Relaxed structures: amorphous In67Sn18Zn9Al6 oxide

A learned potential made each cell by melting and quenching, and DFT then relaxed it at 0 K.

A cell of the glass, with its volume free (Al2In26O60Sn7Zn4), relaxed in r2SCAN+rVV10:
99
Lattice="10.839 0 0 0 10.839 0 0 0 10.839" pbc="T T T"
In 4.662 1.988 0.165
O 3.804 9.919 0.17
In 9.845 1.362 0.338
In 1.768 3.712 0.325
O 8.586 10.524 0.428
O 2.612 1.498 0.53
In 5.154 5.238 0.523
O 1.314 8.483 0.517
O 1.173 5.791 0.62
O 6.307 3.393 0.713
O 10.65 3.205 0.825
In 7.546 7.391 0.806
O 5.998 0.501 1.086
O 9.575 7.6 1.104
O 0.395 0.066 1.413
Sn 2.638 7.018 1.391
Sn 5.07 9.619 1.66
O 6.562 6.009 2.028
O 3.691 5.404 2.065
O 8.713 2.023 2.246
In 0.067 8.971 2.366
In 7.88 10.806 2.42
O 1.966 3.227 2.462
O 4.057 8.117 2.542
O 6.821 8.895 2.535
In 1.906 1.082 2.574
In 6.909 3.045 2.687
In 10.36 3.404 2.818
O 4.829 2.708 2.935
O 1.546 7.484 3.046
O 3.882 10.81 2.992
Sn 3.473 4.1 3.529
O 6.615 1.016 3.771
In 5.963 6.948 3.751
O 1.38 10.177 3.801
O 10.135 5.048 4.048
O 0.371 2.006 4.114
O 10.061 8.033 4.092
O 9.101 10.371 4.155
Sn 4.663 1.156 4.448
In 3.071 8.957 4.359
O 1.966 5.07 4.542
O 7.514 3.682 4.595
Sn 0.548 6.595 4.606
O 4.861 5.096 4.727
O 3.289 2.584 4.995
O 7.708 6.936 4.969
Al 8.579 8.589 5.008
In 0.022 0.231 5.188
O 4.715 7.79 5.185
O 7.019 9.551 5.358
In 7.669 0.662 5.557
In 1.323 3.318 5.594
In 8.723 5.072 5.683
O 2.047 7.515 5.749
O 3.829 10.561 5.692
In 5.977 3.796 6.072
O 5.848 1.687 6.156
In 3.654 6.118 6.291
O 10.29 6.44 6.554
O 1.067 1.606 6.716
O 10.352 3.862 6.733
O 9.159 8.776 6.686
O 0.853 9.859 6.722
O 9.287 0.872 6.804
In 6.036 8.526 6.79
O 2.209 4.728 7.087
In 2.544 0.284 7.28
O 7.524 4.347 7.416
Zn 1.635 8.247 7.53
O 4.792 4.643 7.551
O 7.378 7.276 7.819
O 4.587 7.352 7.825
Zn 5.254 1.063 7.898
Al 9.121 7.361 7.852
Sn 0.464 5.228 8.012
In 10.045 10.106 8.028
In 10.464 2.275 8.146
Zn 6.135 5.918 8.288
O 5.812 10.049 8.334
O 3.528 1.683 8.443
Zn 3.276 3.628 8.428
O 2.601 9.552 8.701
O 1.343 6.873 8.82
O 1.016 3.62 9.142
O 9.688 5.921 9.094
O 9.795 8.438 9.183
O 0.192 0.532 9.41
O 6.187 1.788 9.436
O 8.911 2.279 9.512
In 4.355 8.554 9.496
In 7.409 3.635 9.571
O 6.823 5.635 10.104
In 6.92 10.669 10.058
O 3.761 3.863 10.387
Sn 10.837 7.135 10.407
In 1.831 10.489 10.53
O 3.958 6.91 10.735
O 6.194 8.728 10.769

A cell of the glass, with its volume free (Al3In27O62Sn7Zn3), relaxed in r2SCAN+rVV10:
102
Lattice="10.8743 0 0 0 10.8743 0 0 0 10.8743" pbc="T T T"
In 6.147 10.804 0.104
In 9.287 2.067 0.382
In 1.232 4.353 0.433
O 2.354 8.783 0.429
O 7.583 3.204 0.521
In 1.261 10.688 0.56
O 5.383 4.604 0.777
O 5.144 1.598 0.897
O 4.749 7.07 0.868
O 10.224 3.884 0.974
O 2.217 6.073 1.039
O 3.096 3.651 1.055
Al 4.051 8.698 1.164
O 8.139 8.652 1.153
Al 3.917 5.478 1.436
Zn 6.695 7.213 1.42
O 10.24 6.755 1.667
O 5.104 9.985 1.867
Sn 6.728 3.93 2.12
In 1.229 7.523 2.156
O 1.836 0.96 2.268
O 9.435 1.005 2.357
In 3.694 2.037 2.398
O 0.446 9.524 2.408
In 9.143 9.794 2.517
O 7.527 5.752 2.559
In 9.646 4.972 2.696
O 3.129 8.424 2.821
O 4.131 5.706 3.215
O 6.319 8.125 3.249
O 5.528 2.885 3.287
In 0.156 1.582 3.588
O 8.201 3.469 3.572
O 0.163 3.629 3.573
In 2.183 10.127 3.652
Sn 5.524 9.912 3.806
O 4.009 0.414 4
O 7.437 10.613 4.02
Zn 8.023 1.628 4.134
O 1.207 6.355 4.078
O 2.881 3.145 4.191
O 9.322 8.603 4.297
In 7.46 6.994 4.423
In 4.671 4.251 4.605
In 3.301 7.117 4.61
O 9.337 6.021 4.766
O 1.394 0.615 5.035
O 9.611 0.759 5.172
In 1.177 4.307 5.195
O 1.667 8.63 5.25
O 4.578 8.673 5.215
Sn 10.831 7.401 5.392
O 6.395 5.328 5.527
In 3.206 1.696 5.709
In 8.27 4.366 5.71
Sn 8.667 9.92 5.79
O 7.645 2.384 6.138
O 3.618 5.513 6.111
O 7.282 8.385 6.202
O 5.756 10.773 6.191
O 4.983 2.725 6.278
O 10.167 3.713 6.338
Al 5.613 9.077 6.555
O 10.227 8.887 6.719
In 1.194 10.118 6.743
O 1.913 3.147 6.813
O 0.714 5.984 6.771
In 9.508 1.907 7.129
O 2.862 0.517 7.36
Sn 6.31 1.444 7.363
In 5.299 4.529 7.436
O 8.188 0.138 7.529
O 8.372 5.542 7.682
O 0.059 0.607 7.892
In 2.417 5.036 7.892
O 5.327 8.415 8.084
In 10.296 4.873 8.228
In 7.299 7.315 8.197
O 2.052 9.104 8.372
O 6.378 3.11 8.642
In 1.62 1.912 8.693
O 3.772 3.712 8.733
O 5.912 5.876 8.856
In 3.765 10.284 8.922
O 5.444 0.689 9.004
O 9.234 3.13 9.008
O 2.914 6.559 9.209
O 8.576 8.521 9.184
O 1.085 3.931 9.256
In 9.483 10.42 9.282
In 7.61 4.45 9.664
O 10.808 6.457 9.704
Zn 4.709 7.242 9.656
Sn 1.463 7.806 9.717
O 2.68 0.826 10.144
In 4.695 2.927 10.332
O 10.812 0.999 10.406
O 4.768 9.254 10.433
O 10.803 9.042 10.459
O 7.832 6.269 10.64
O 8.113 0.363 10.654
Sn 9.354 7.528 10.825

A cell of the glass, with its volume free (Al2In26O60Sn7Zn4), relaxed in r2SCAN+rVV10:
99
Lattice="10.8069 0 0 0 10.8069 0 0 0 10.8069" pbc="T T T"
O 7.778 7.464 0.107
O 10.781 6.534 0.197
O 2.997 6.412 0.293
O 2.571 9.509 0.258
In 0.446 10.038 0.343
O 2.019 3.781 0.431
O 5.324 4.81 0.355
O 10.269 2.799 0.494
Zn 1.337 2 0.562
O 5.026 8.107 0.634
In 6.799 9.135 0.705
O 5.328 0.307 1.045
O 7.679 2.152 1.125
Zn 9.328 7.344 1.168
In 7.103 4.318 1.425
In 1.473 6.967 1.749
In 4.672 6.254 1.785
O 0.13 8.629 1.779
In 3.998 9.608 1.788
O 0.581 0.675 1.88
Al 2.155 3.979 2.225
In 9.585 2.357 2.427
O 0.751 5.006 2.355
O 2.794 2.31 2.48
In 6.656 1.005 2.644
O 6.535 6.103 2.706
O 3.409 7.732 2.742
O 6.539 9.47 2.744
O 8.718 4.218 3.002
O 9.03 7.196 3.039
O 6.087 3.246 3.061
O 3.459 4.858 3.062
O 3.356 10.557 3.548
Sn 1.676 0.917 3.562
O 8.623 0.871 3.6
Zn 10.427 8.631 3.658
O 0.409 2.533 3.781
In 10.192 5.56 3.871
In 4.245 3.001 3.999
O 0.948 7.144 3.96
In 7.123 7.831 3.988
In 7.088 4.647 4.397
O 5.64 1.095 4.503
In 2.936 7.136 4.636
O 0.541 10.28 4.693
O 8.834 8.989 4.898
O 2.538 2.093 5.133
Sn 4.536 10.344 5.22
O 5.86 6.121 5.264
Sn 9.331 0.145 5.364
O 8.663 5.948 5.417
Al 0.783 2.823 5.524
O 5.82 8.88 5.52
O 0.13 4.514 5.638
O 7.839 3.162 5.768
O 3.076 8.967 5.773
O 5.052 3.361 6.022
O 3.245 5.786 6.09
O 10.358 1.691 6.159
In 9.194 7.658 6.541
Sn 6.524 1.874 6.552
Sn 1.303 9.368 6.645
O 7.799 0.291 6.716
O 0.562 7.439 6.712
O 4.805 0.696 6.885
In 8.955 4.483 7.013
Sn 5.125 5.382 6.979
In 1.509 5.29 7.05
O 10.111 9.802 7.076
O 1.532 3.119 7.235
O 1.898 0.357 7.327
In 3.462 2.341 7.289
Zn 5.757 8.67 7.492
O 6.969 5.005 7.781
O 7.678 8.383 7.904
In 0.24 1.657 8.165
O 3.919 4.287 8.167
O 9.427 6.307 8.232
O 5.113 6.958 8.356
O 6.695 2.153 8.6
O 9.918 3.503 8.6
O 2.012 8.639 8.577
Sn 8.636 10.042 8.576
O 4.735 9.682 8.947
O 1.404 5.534 9.042
O 9.394 0.936 9.147
In 0.314 7.388 9.071
In 2.828 10.634 9.165
In 7.489 6.305 9.282
O 3.759 1.736 9.35
In 3.759 7.887 9.744
In 5.581 0.802 9.77
O 10.016 9.06 9.765
O 1.138 0.809 9.909
In 8.395 2.567 9.926
O 7.296 10.421 10.017
In 3.533 4.539 10.108
In 10.705 4.585 10.352
O 8.287 4.662 10.522

A cell of the glass, with its volume free (Al2In26O59Sn7Zn3), relaxed in r2SCAN+rVV10:
97
Lattice="10.7316 0 0 0 10.7316 0 0 0 10.7316" pbc="T T T"
O 8.301 5.372 0.011
In 0.618 10.488 0.024
In 6.256 2.069 0.053
In 9.413 7.307 0.321
Al 2.708 2.072 0.697
O 5.296 6.662 0.724
O 6.478 0.165 0.923
O 4.327 1.528 1.08
O 8.103 2.487 1.178
O 1.862 9.108 1.242
O 2.622 6.133 1.322
O 1.459 1.026 1.43
O 9.899 9.422 1.37
O 5.379 3.991 1.471
Zn 4.669 10.299 1.546
In 7.893 9.694 1.624
In 6.709 5.596 1.736
O 10.474 6.628 2.111
O 10.502 3.404 2.331
O 2.478 3.106 2.389
In 1.205 4.977 2.43
O 7.709 7.585 2.567
In 0.581 8.743 2.752
In 4.564 2.706 2.894
In 3.654 6.994 2.939
O 8.135 4.791 2.991
O 4.627 8.868 2.956
Sn 8.586 2.794 3.131
Sn 0.96 1.85 3.166
O 6.672 2.283 3.507
O 9.799 1.106 3.627
O 5.457 6.178 3.574
O 4.583 0.579 3.701
Sn 9.033 6.49 3.671
O 7.384 10.165 3.768
O 2.338 5.613 4.144
O 2.204 8.299 4.084
O 1.876 0.35 4.207
Al 6.254 0.75 4.2
In 6.355 8.152 4.243
O 9.994 8.281 4.336
O 10.441 5.521 4.647
Sn 3.478 9.87 4.665
O 4.384 3.47 4.8
O 1.274 2.941 4.975
O 8.679 3.096 5.194
In 5.883 4.94 5.234
O 7.533 6.371 5.158
In 9.145 10.179 5.206
In 1.002 7.034 5.417
O 4.778 8.618 5.595
Sn 2.797 4.29 5.713
O 6.136 1.011 5.906
In 10.289 3.963 6.1
O 7.584 8.876 6.088
In 1.556 1.157 6.228
O 0.19 10.317 6.23
O 4.197 5.62 6.341
O 3.198 10.7 6.719
In 7.58 2.326 6.788
O 1.243 5.105 6.801
O 6.278 3.874 7.008
In 8.142 7.074 7.024
O 2.03 7.835 6.992
O 8.415 0.477 7.126
O 10.159 7.485 7.06
In 4.021 7.402 7.305
In 6.475 10.244 7.256
O 0.193 2.31 7.449
O 2.909 2.975 7.397
O 9.02 5.093 7.581
In 0.505 9.095 7.873
Zn 4.775 2.828 7.968
O 5.108 9.028 8.207
In 0.156 5.984 8.38
O 6.594 6.682 8.357
Zn 9.533 1.099 8.631
O 5.391 1.016 8.695
In 7.242 4.72 8.856
Sn 3.755 10.513 8.896
Sn 1.449 2.882 8.986
O 8.04 2.652 9.064
O 2.053 9.479 9.202
O 10.018 10.057 9.238
O 3.656 6.624 9.284
O 5.476 3.754 9.591
O 0.271 4.41 9.649
O 2.564 1.249 9.691
O 0.388 7.385 9.865
In 5.835 7.981 9.969
O 10.715 1.844 10.096
O 2.614 3.601 10.502
In 2.476 7.809 10.528
O 7.745 8.432 10.606
O 4.273 9.359 10.593
In 9.462 3.441 10.714
In 4.119 5.026 10.704

A cell of the glass, with its volume free (Al2In26O60Sn7Zn4), relaxed in r2SCAN+rVV10:
99
Lattice="10.8544 0 0 0 10.8544 0 0 0 10.8544" pbc="T T T"
O 3.259 7.032 0.003
O 4.573 9.561 0.004
O 0.236 5.762 0.171
O 1.364 1.596 0.597
O 4.988 4.07 0.599
O 7.725 9.096 0.564
In 0.787 3.701 0.912
O 7.772 6.32 0.863
O 10.481 8.328 0.883
In 6.298 10.699 0.927
In 3.724 2.446 0.994
O 7.995 3.558 1.372
In 3.899 5.569 1.443
Sn 9.413 9.914 1.473
O 8.224 0.76 1.687
O 5.21 1.353 1.863
In 3.709 8.875 1.881
In 0.689 6.879 2.031
O 1.961 5.252 2.229
Zn 6.927 8.055 2.228
O 4.938 7.193 2.282
O 10.486 2.837 2.506
O 2.534 2.866 2.6
In 8.374 5.276 2.602
O 5.65 9.644 2.631
In 1.204 1.338 2.8
O 10.846 10.511 2.829
O 2.061 8.132 2.873
O 3.02 10.639 2.983
In 8.563 2.232 3.144
O 8.572 9.2 3.241
O 4.587 4.676 3.329
O 10.024 6.295 3.318
Sn 4.917 0.437 3.65
O 7.239 6.72 3.718
O 6.716 1.422 4.113
O 7.772 3.969 4.194
In 2.611 4.309 4.178
In 5.247 6.441 4.344
In 1.522 9.544 4.282
Zn 9.591 10.417 4.479
In 9.003 7.627 4.648
O 4.011 2.025 4.741
In 5.675 3.268 4.654
O 1.387 0.835 5
O 9.354 1.385 4.998
O 2.286 6.426 5.304
O 1.034 3.811 5.433
O 10.588 8.977 5.386
O 4.848 10.369 5.393
Zn 7.622 1.063 5.831
O 4.654 4.753 5.763
O 4.934 7.633 5.965
In 3.214 0.712 6.204
In 8.295 4.251 6.182
O 9.467 6.15 6.246
O 7.826 8.453 6.204
O 2.3 9.5 6.273
In 0.214 2.005 6.354
In 0.681 5.657 6.41
Zn 6.052 9.284 6.442
O 6.722 2.771 6.579
Sn 3.1 7.661 6.771
O 6.938 5.665 6.884
O 9.645 3.28 7.324
O 7.214 0.163 7.427
In 0.394 9.306 7.532
Sn 5.162 5.061 7.643
O 10.433 0.381 7.721
Sn 8.13 7.103 7.679
O 4.561 0.577 7.837
O 1.283 7.413 7.789
O 1.958 1.941 7.882
O 3.513 6.086 8.063
Sn 6.156 1.785 8.321
O 4.628 3.266 8.343
O 0.7 4.835 8.318
O 4.039 8.765 8.276
O 9.519 8.339 8.694
Al 9.999 4.208 8.795
O 6.838 8.308 8.754
Al 3.043 2.79 9.009
O 8.86 5.606 9.044
In 8.165 9.995 9.054
O 1.643 10.087 9.275
Sn 3.571 10.437 9.295
O 7.365 3.1 9.362
O 5.866 5.83 9.373
In 1.912 6.001 9.539
In 0.529 1.001 9.596
In 5.029 7.67 9.729
O 6.824 0.638 9.945
O 3.708 1.457 10.043
O 10.245 3 10.076
O 2.454 3.932 10.258
O 9.611 0.084 10.432
In 9.381 7.054 10.536
In 6.84 4.629 10.73
In 8.515 1.988 10.79

A cell of the glass, with its volume free (Al3In25O59Sn7Zn3), relaxed in r2SCAN+rVV10:
97
Lattice="10.7546 0 0 0 10.7546 0 0 0 10.7546" pbc="T T T"
O 0.745 2.43 0.023
O 10.106 5.385 0.079
O 4.663 3.904 0.228
O 1.628 7.796 0.194
Zn 1.757 0.523 0.323
O 2.112 4.964 0.425
O 7.582 9.23 0.425
In 3.479 8.952 0.822
In 8.239 2.035 0.954
O 6.308 1.291 1.098
O 3.093 1.754 1.129
In 3.928 5.746 1.208
In 0.4 4.039 1.413
In 7.913 5.112 1.491
O 10.076 8.514 1.667
In 4.906 2.588 1.904
O 1.775 10.063 1.928
Sn 1.063 7.586 2.102
In 6.834 10.301 2.13
O 9.255 3.457 2.196
O 4.961 9.38 2.219
O 8.89 0.65 2.387
O 3.074 7.378 2.394
O 6.505 3.933 2.626
O 0.686 5.688 2.834
O 3.887 4.51 2.861
In 2.241 1.035 3.089
O 8.759 6.253 3.088
O 1.036 2.829 3.18
O 5.818 6.683 3.205
In 10.043 9.82 3.251
O 3.969 2.036 3.8
O 8.056 9.26 3.847
In 9.631 2.216 3.926
In 4.463 8.209 3.864
O 6.136 0.393 4.011
O 0.582 8.198 4.029
In 2.32 4.263 4.25
Sn 5.515 4.723 4.205
Sn 7.521 7.314 4.239
Sn 10.188 5.843 4.509
O 10.737 0.485 4.563
O 2.575 10.583 4.772
Al 5.156 1.511 4.967
O 9.51 3.962 5.235
O 6.962 5.625 5.3
O 5.932 3.046 5.382
O 8.308 1.382 5.52
O 3.986 4.987 5.492
O 1.065 5.411 5.526
O 3.329 7.755 5.451
O 6.244 8.395 5.461
Sn 7.079 10.308 5.545
Sn 1.795 8.904 5.575
O 9.135 7.169 5.654
O 2.111 2.929 5.938
Zn 1.875 1.04 6.198
Zn 9.879 0.16 6.383
O 5.263 0.426 6.439
In 7.729 3.218 6.592
O 0.189 8.921 6.79
In 0.284 3.964 6.945
In 6.477 6.672 7.017
O 0.285 1.424 7.225
In 3.468 3.894 7.21
O 8.236 10.091 7.184
O 2.564 10.151 7.305
Al 9.682 7.618 7.471
O 7.132 4.855 7.865
O 10.31 5.925 7.863
O 9.387 3.337 8.141
O 5.217 7.758 8.15
O 6.554 2.276 8.174
O 8.009 7.482 8.198
Sn 4.189 0.137 8.259
O 2.349 7.205 8.438
O 3.675 2.087 8.525
O 1.73 4.175 8.523
O 4.437 5.116 8.57
In 7.322 0.503 8.726
In 1.45 9.09 8.832
Al 3.974 6.795 8.866
In 10.427 1.775 9.146
In 8.736 5.275 9.208
O 10.315 8.118 9.153
O 5.741 10.122 9.228
In 6.028 3.89 9.419
In 0.966 6.086 9.598
In 6.546 8.027 9.841
O 3.113 10.146 9.9
O 0.422 10.604 9.862
O 8.806 0.779 10.084
In 2.744 3.152 10.196
O 7.793 3.685 10.574
O 7.19 6.166 10.585
O 4.454 7.241 10.578
In 9.581 9.399 10.61
